Relaxed structures from a DFT study of CH3CH2CH2CH2 adsorbed on Co/Si-terminated CoSi2(110)

They can include metastable forms and reference structures, such as a clean host or a free molecule. Learned potentials proposed many of the starting structures, and made any amorphous part.

A slab (C4Co30H9Si60), relaxed in rev-vdW-DF2 with the first 54 atoms held:
103
Lattice="11.3475 0 0 -3.7825 10.6985 0 0 0 25" pbc="T T F"
Co 0 0 6
Si 6.935 0.446 6
Si 9.456 1.337 6
Co 5.043 1.783 6
Si 0.63 2.229 6
Si 3.152 3.12 6
Co -1.261 3.566 6
Si 5.674 4.012 6
Si 8.195 4.904 6
Co 3.783 5.349 6
Si -0.63 5.795 6
Si 1.891 6.687 6
Co -2.522 7.132 6
Si 4.413 7.578 6
Si 6.935 8.47 6
Co 2.522 8.915 6
Si -1.891 9.361 6
Si 0.63 10.253 6
Si 1.261 0.446 7.891
Co 8.195 0.892 7.891
Si 3.783 1.337 7.891
Si 6.304 2.229 7.891
Co 1.891 2.675 7.891
Si 8.826 3.12 7.891
Si 0 4.012 7.891
Co 6.935 4.458 7.891
Si 2.522 4.904 7.891
Si 5.043 5.795 7.891
Co 0.63 6.241 7.891
Si 7.565 6.687 7.891
Si -1.261 7.578 7.891
Co 5.674 8.024 7.891
Si 1.261 8.47 7.891
Si 3.782 9.361 7.891
Co -0.63 9.807 7.891
Si 6.304 10.253 7.891
Co 0 0 9.783
Si 6.935 0.446 9.783
Si 9.456 1.337 9.783
Co 5.043 1.783 9.783
Si 0.63 2.229 9.783
Si 3.152 3.12 9.783
Co -1.261 3.566 9.783
Si 5.674 4.012 9.783
Si 8.195 4.904 9.783
Co 3.783 5.349 9.783
Si -0.63 5.795 9.783
Si 1.891 6.687 9.783
Co -2.522 7.132 9.783
Si 4.413 7.578 9.783
Si 6.935 8.47 9.783
Co 2.522 8.915 9.783
Si -1.891 9.361 9.783
Si 0.63 10.253 9.783
Co 8.181 0.877 11.626
Si 6.324 2.239 11.649
Co 6.926 4.468 11.63
Co 0.618 6.226 11.596
Co 5.702 8.03 11.598
Si 1.263 0.472 11.679
Si 3.789 1.348 11.71
Co 1.899 2.7 11.657
Si 8.821 3.115 11.692
Si -0.029 4.008 11.709
Si 2.526 4.934 11.701
Si 5.033 5.818 11.691
Si 7.576 6.69 11.69
Si -1.255 7.557 11.683
Si 1.285 8.447 11.746
Si 3.794 9.334 11.701
Si 6.309 10.26 11.694
Co -0.597 9.813 11.758
Si -2.037 9.318 13.403
Si 6.943 0.393 13.541
Co 5.112 1.853 13.488
Si 0.616 2.233 13.505
Si 3.22 3.197 13.522
Si 8.146 4.874 13.546
Co 8.821 7.103 13.544
Co 11.322 0.023 13.553
Si 9.387 1.325 13.555
Co 10.052 3.554 13.576
Si 5.644 4.104 13.559
Co 3.751 5.495 13.575
Si -0.611 5.799 13.564
Si 1.718 6.598 13.588
Si 4.649 7.618 13.606
Si 6.915 8.454 13.592
Co 2.645 8.747 13.582
Si 0.755 10.242 13.645
H 2.707 8.883 15.481
C 0.202 10.03 15.493
H -0.246 9.027 15.62
H 3.183 0.072 15.662
H 5.66 0.469 16.289
C 2.327 9.069 16.533
C 1.339 10.225 16.502
H 1.813 8.132 16.806
H 4.103 10.2 17.061
H 4.238 8.453 17.377
C 3.551 9.311 17.403
H 0.908 10.343 17.512
H 3.256 9.478 18.451

A slab (C4Co30H9Si60), relaxed in rev-vdW-DF2 with the first 54 atoms held:
103
Lattice="11.3475 0 0 -3.7825 10.6985 0 0 0 25" pbc="T T F"
Co 0 0 6
Si 6.935 0.446 6
Si 9.456 1.337 6
Co 5.043 1.783 6
Si 0.63 2.229 6
Si 3.152 3.12 6
Co -1.261 3.566 6
Si 5.674 4.012 6
Si 8.195 4.904 6
Co 3.783 5.349 6
Si -0.63 5.795 6
Si 1.891 6.687 6
Co -2.522 7.132 6
Si 4.413 7.578 6
Si 6.935 8.47 6
Co 2.522 8.915 6
Si -1.891 9.361 6
Si 0.63 10.253 6
Si 1.261 0.446 7.891
Co 8.195 0.892 7.891
Si 3.783 1.337 7.891
Si 6.304 2.229 7.891
Co 1.891 2.675 7.891
Si 8.826 3.12 7.891
Si 0 4.012 7.891
Co 6.935 4.458 7.891
Si 2.522 4.904 7.891
Si 5.043 5.795 7.891
Co 0.63 6.241 7.891
Si 7.565 6.687 7.891
Si -1.261 7.578 7.891
Co 5.674 8.024 7.891
Si 1.261 8.47 7.891
Si 3.782 9.361 7.891
Co -0.63 9.807 7.891
Si 6.304 10.253 7.891
Co 0 0 9.783
Si 6.935 0.446 9.783
Si 9.456 1.337 9.783
Co 5.043 1.783 9.783
Si 0.63 2.229 9.783
Si 3.152 3.12 9.783
Co -1.261 3.566 9.783
Si 5.674 4.012 9.783
Si 8.195 4.904 9.783
Co 3.783 5.349 9.783
Si -0.63 5.795 9.783
Si 1.891 6.687 9.783
Co -2.522 7.132 9.783
Si 4.413 7.578 9.783
Si 6.935 8.47 9.783
Co 2.522 8.915 9.783
Si -1.891 9.361 9.783
Si 0.63 10.253 9.783
Co 8.183 0.885 11.595
Co 1.921 2.686 11.596
Co 0.634 6.223 11.627
Co -0.658 9.817 11.616
Si 1.249 0.477 11.703
Si 3.798 1.335 11.705
Si 6.295 2.208 11.706
Si 8.85 3.094 11.702
Si 0.015 3.983 11.689
Co 6.954 4.442 11.662
Si 2.54 4.907 11.693
Si 5.066 5.786 11.677
Si 7.574 6.684 11.711
Si -1.239 7.587 11.65
Si 1.235 8.471 11.68
Si 3.752 9.379 11.691
Si 6.313 10.284 11.746
Co 5.702 8.048 11.759
Si 4.246 7.545 13.392
Si 5.661 3.996 13.519
Si 8.313 4.879 13.521
Co 3.787 5.342 13.546
Co -2.423 7.122 13.485
Co -0.012 0.231 13.583
Si 6.969 0.443 13.566
Si 9.261 1.285 13.594
Co 5.051 1.745 13.572
Si 0.868 2.36 13.625
Si 3.161 3.099 13.569
Co -1.179 3.417 13.571
Si -0.597 5.697 13.55
Si 1.839 6.668 13.566
Si 7.033 8.568 13.644
Co 2.44 8.932 13.55
Si -1.914 9.421 13.558
Si 0.503 10.231 13.581
H 0.117 0.164 15.483
C 6.459 8.386 15.486
H 5.474 8.876 15.604
H 6.308 7.306 15.657
H -2.881 8.575 16.306
C 7.449 8.962 16.505
C 7.477 10.482 16.531
H 10.261 0.181 16.78
H 1.989 0.043 17.109
C 0.989 0.378 17.426
H 0.975 1.477 17.395
H 7.179 8.6 17.514
H 0.843 0.066 18.472

A slab (C4Co30H9Si60), relaxed in rev-vdW-DF2 with the first 54 atoms held:
103
Lattice="11.3475 0 0 -3.7825 10.6985 0 0 0 25" pbc="T T F"
Co 0 0 6
Si 6.935 0.446 6
Si 9.456 1.337 6
Co 5.043 1.783 6
Si 0.63 2.229 6
Si 3.152 3.12 6
Co -1.261 3.566 6
Si 5.674 4.012 6
Si 8.195 4.904 6
Co 3.783 5.349 6
Si -0.63 5.795 6
Si 1.891 6.687 6
Co -2.522 7.132 6
Si 4.413 7.578 6
Si 6.935 8.47 6
Co 2.522 8.915 6
Si -1.891 9.361 6
Si 0.63 10.253 6
Si 1.261 0.446 7.891
Co 8.195 0.892 7.891
Si 3.783 1.337 7.891
Si 6.304 2.229 7.891
Co 1.891 2.675 7.891
Si 8.826 3.12 7.891
Si 0 4.012 7.891
Co 6.935 4.458 7.891
Si 2.522 4.904 7.891
Si 5.043 5.795 7.891
Co 0.63 6.241 7.891
Si 7.565 6.687 7.891
Si -1.261 7.578 7.891
Co 5.674 8.024 7.891
Si 1.261 8.47 7.891
Si 3.782 9.361 7.891
Co -0.63 9.807 7.891
Si 6.304 10.253 7.891
Co 0 0 9.783
Si 6.935 0.446 9.783
Si 9.456 1.337 9.783
Co 5.043 1.783 9.783
Si 0.63 2.229 9.783
Si 3.152 3.12 9.783
Co -1.261 3.566 9.783
Si 5.674 4.012 9.783
Si 8.195 4.904 9.783
Co 3.783 5.349 9.783
Si -0.63 5.795 9.783
Si 1.891 6.687 9.783
Co -2.522 7.132 9.783
Si 4.413 7.578 9.783
Si 6.935 8.47 9.783
Co 2.522 8.915 9.783
Si -1.891 9.361 9.783
Si 0.63 10.253 9.783
Co 1.861 2.684 11.613
Co 6.929 4.455 11.601
Co 0.643 6.233 11.621
Co 5.673 8.002 11.645
Co -0.622 9.801 11.624
Si 1.27 0.448 11.68
Si 3.764 1.351 11.686
Si 6.28 2.248 11.698
Si 8.84 3.144 11.724
Si -0.042 4.02 11.737
Si 2.536 4.895 11.7
Si 5.028 5.77 11.707
Si 7.587 6.685 11.688
Si -1.257 7.565 11.693
Si 1.27 8.462 11.689
Si 3.787 9.352 11.684
Si 6.316 10.224 11.682
Co 8.22 0.908 11.761
Si 6.79 0.409 13.437
Si 8.072 4.948 13.52
Si 4.401 7.555 13.522
Si 6.979 8.454 13.507
Si -1.85 9.335 13.547
Co -3.741 10.683 13.523
Si 9.586 1.388 13.563
Co 4.987 1.814 13.561
Si 0.665 2.263 13.558
Si 3.039 3.095 13.575
Co 10.033 3.689 13.649
Si 5.737 4.031 13.574
Co 3.786 5.304 13.576
Si -0.525 5.847 13.572
Si 1.878 6.643 13.557
Co -2.486 7.1 13.573
Co 2.512 8.891 13.553
Si 0.588 10.245 13.56
C 9.247 2.198 15.307
H 9.332 3.346 15.304
H 8.174 2.076 15.532
H 7.09 10.554 15.668
H 4.587 10.263 15.951
H -0.196 2.205 16.325
C 10.163 1.734 16.456
C 10.353 0.227 16.59
C 5.287 10.133 16.792
H 5.491 9.055 16.872
H 11.061 0.03 17.412
H 9.752 2.135 17.401
H 4.77 10.45 17.712

A slab (C4Co30H9Si60), relaxed in rev-vdW-DF2 with the first 54 atoms held:
103
Lattice="11.3475 0 0 -3.7825 10.6985 0 0 0 25" pbc="T T F"
Co 0 0 6
Si 6.935 0.446 6
Si 9.456 1.337 6
Co 5.043 1.783 6
Si 0.63 2.229 6
Si 3.152 3.12 6
Co -1.261 3.566 6
Si 5.674 4.012 6
Si 8.195 4.904 6
Co 3.783 5.349 6
Si -0.63 5.795 6
Si 1.891 6.687 6
Co -2.522 7.132 6
Si 4.413 7.578 6
Si 6.935 8.47 6
Co 2.522 8.915 6
Si -1.891 9.361 6
Si 0.63 10.253 6
Si 1.261 0.446 7.891
Co 8.195 0.892 7.891
Si 3.783 1.337 7.891
Si 6.304 2.229 7.891
Co 1.891 2.675 7.891
Si 8.826 3.12 7.891
Si 0 4.012 7.891
Co 6.935 4.458 7.891
Si 2.522 4.904 7.891
Si 5.043 5.795 7.891
Co 0.63 6.241 7.891
Si 7.565 6.687 7.891
Si -1.261 7.578 7.891
Co 5.674 8.024 7.891
Si 1.261 8.47 7.891
Si 3.782 9.361 7.891
Co -0.63 9.807 7.891
Si 6.304 10.253 7.891
Co 0 0 9.783
Si 6.935 0.446 9.783
Si 9.456 1.337 9.783
Co 5.043 1.783 9.783
Si 0.63 2.229 9.783
Si 3.152 3.12 9.783
Co -1.261 3.566 9.783
Si 5.674 4.012 9.783
Si 8.195 4.904 9.783
Co 3.783 5.349 9.783
Si -0.63 5.795 9.783
Si 1.891 6.687 9.783
Co -2.522 7.132 9.783
Si 4.413 7.578 9.783
Si 6.935 8.47 9.783
Co 2.522 8.915 9.783
Si -1.891 9.361 9.783
Si 0.63 10.253 9.783
Si 1.284 0.455 11.649
Co 1.864 2.684 11.618
Co 6.922 4.451 11.594
Co 0.66 6.252 11.597
Co -0.627 9.789 11.627
Si 3.757 1.339 11.68
Si 6.274 2.247 11.69
Si 8.835 3.152 11.746
Si -0.011 4.044 11.703
Si 2.538 4.901 11.705
Si 5.034 5.775 11.705
Si 7.589 6.66 11.702
Si -1.246 7.549 11.688
Co 5.694 8.009 11.662
Si 1.28 8.473 11.693
Si 3.806 9.352 11.676
Si 6.314 10.25 11.712
Co 8.225 0.916 11.759
Si 6.769 0.413 13.391
Si 4.403 7.564 13.52
Si 7.054 8.443 13.521
Co 2.527 8.908 13.546
Co -3.681 10.688 13.483
Si 9.555 1.439 13.646
Co 4.963 1.799 13.551
Si 0.605 2.292 13.561
Si 3.029 3.1 13.579
Co -1.273 3.799 13.584
Si 5.708 4.009 13.564
Si 8.002 4.849 13.59
Co 3.792 5.313 13.571
Si -0.39 5.926 13.628
Si 1.902 6.666 13.567
Co -2.438 6.979 13.571
Si -1.857 9.261 13.551
Si 0.579 10.234 13.565
C 8.978 1.223 15.483
H -1.197 3.738 15.546
H 8.855 0.136 15.635
H 7.977 1.675 15.599
H -0.374 1.436 16.305
C 9.953 1.803 16.515
C 9.96 3.327 16.583
H 7.798 3.665 16.558
C 8.688 3.956 17.135
H 8.747 5.054 17.111
H -0.511 3.673 17.156
H 9.689 1.411 17.515
H 8.53 3.647 18.18

A slab (C4Co30H9Si60), relaxed in rev-vdW-DF2 with the first 54 atoms held:
103
Lattice="11.3475 0 0 -3.7825 10.6985 0 0 0 25" pbc="T T F"
Co 0 0 6
Si 6.935 0.446 6
Si 9.456 1.337 6
Co 5.043 1.783 6
Si 0.63 2.229 6
Si 3.152 3.12 6
Co -1.261 3.566 6
Si 5.674 4.012 6
Si 8.195 4.904 6
Co 3.783 5.349 6
Si -0.63 5.795 6
Si 1.891 6.687 6
Co -2.522 7.132 6
Si 4.413 7.578 6
Si 6.935 8.47 6
Co 2.522 8.915 6
Si -1.891 9.361 6
Si 0.63 10.253 6
Si 1.261 0.446 7.891
Co 8.195 0.892 7.891
Si 3.783 1.337 7.891
Si 6.304 2.229 7.891
Co 1.891 2.675 7.891
Si 8.826 3.12 7.891
Si 0 4.012 7.891
Co 6.935 4.458 7.891
Si 2.522 4.904 7.891
Si 5.043 5.795 7.891
Co 0.63 6.241 7.891
Si 7.565 6.687 7.891
Si -1.261 7.578 7.891
Co 5.674 8.024 7.891
Si 1.261 8.47 7.891
Si 3.782 9.361 7.891
Co -0.63 9.807 7.891
Si 6.304 10.253 7.891
Co 0 0 9.783
Si 6.935 0.446 9.783
Si 9.456 1.337 9.783
Co 5.043 1.783 9.783
Si 0.63 2.229 9.783
Si 3.152 3.12 9.783
Co -1.261 3.566 9.783
Si 5.674 4.012 9.783
Si 8.195 4.904 9.783
Co 3.783 5.349 9.783
Si -0.63 5.795 9.783
Si 1.891 6.687 9.783
Co -2.522 7.132 9.783
Si 4.413 7.578 9.783
Si 6.935 8.47 9.783
Co 2.522 8.915 9.783
Si -1.891 9.361 9.783
Si 0.63 10.253 9.783
Co 8.183 0.897 11.621
Co 1.892 2.679 11.602
Co 6.962 4.446 11.622
Co 5.66 8.031 11.627
Si 1.241 0.448 11.693
Si 3.793 1.363 11.708
Si 6.289 2.233 11.702
Si 8.865 3.111 11.738
Si -0.022 3.993 11.733
Si 2.546 4.885 11.697
Si 5.059 5.783 11.685
Co 0.613 6.226 11.745
Si 7.548 6.679 11.663
Si -1.268 7.607 11.671
Si 1.259 8.48 11.682
Si 3.77 9.37 11.692
Co -0.63 9.828 11.651
Si 6.301 10.268 11.694
Si 2.021 6.725 13.437
Si 0.745 2.193 13.523
Co 8.785 7.132 13.492
Si 6.915 8.492 13.531
Si -1.939 9.353 13.518
Si 0.642 10.271 13.521
Co 11.315 0.032 13.573
Si 6.945 0.486 13.556
Si 9.353 1.288 13.571
Co 5.037 1.823 13.577
Si 3.089 3.104 13.574
Si 5.769 4.035 13.564
Si 8.178 4.876 13.564
Co 3.834 5.324 13.56
Si -0.719 5.765 13.573
Si 4.447 7.584 13.555
Co 2.53 8.94 13.558
Co 10.114 3.447 13.657
C -0.308 4.925 15.277
H -0.739 3.858 15.358
H 0.777 4.769 15.384
H -0.241 7.642 15.861
H -1.984 5.855 16.287
C -0.911 5.678 16.477
H 1.873 6.379 16.501
C -0.213 7.01 16.768
C 1.229 6.865 17.252
H -0.853 5.032 17.371
H -0.801 7.55 17.529
H 1.674 7.848 17.465
H 1.278 6.263 18.173
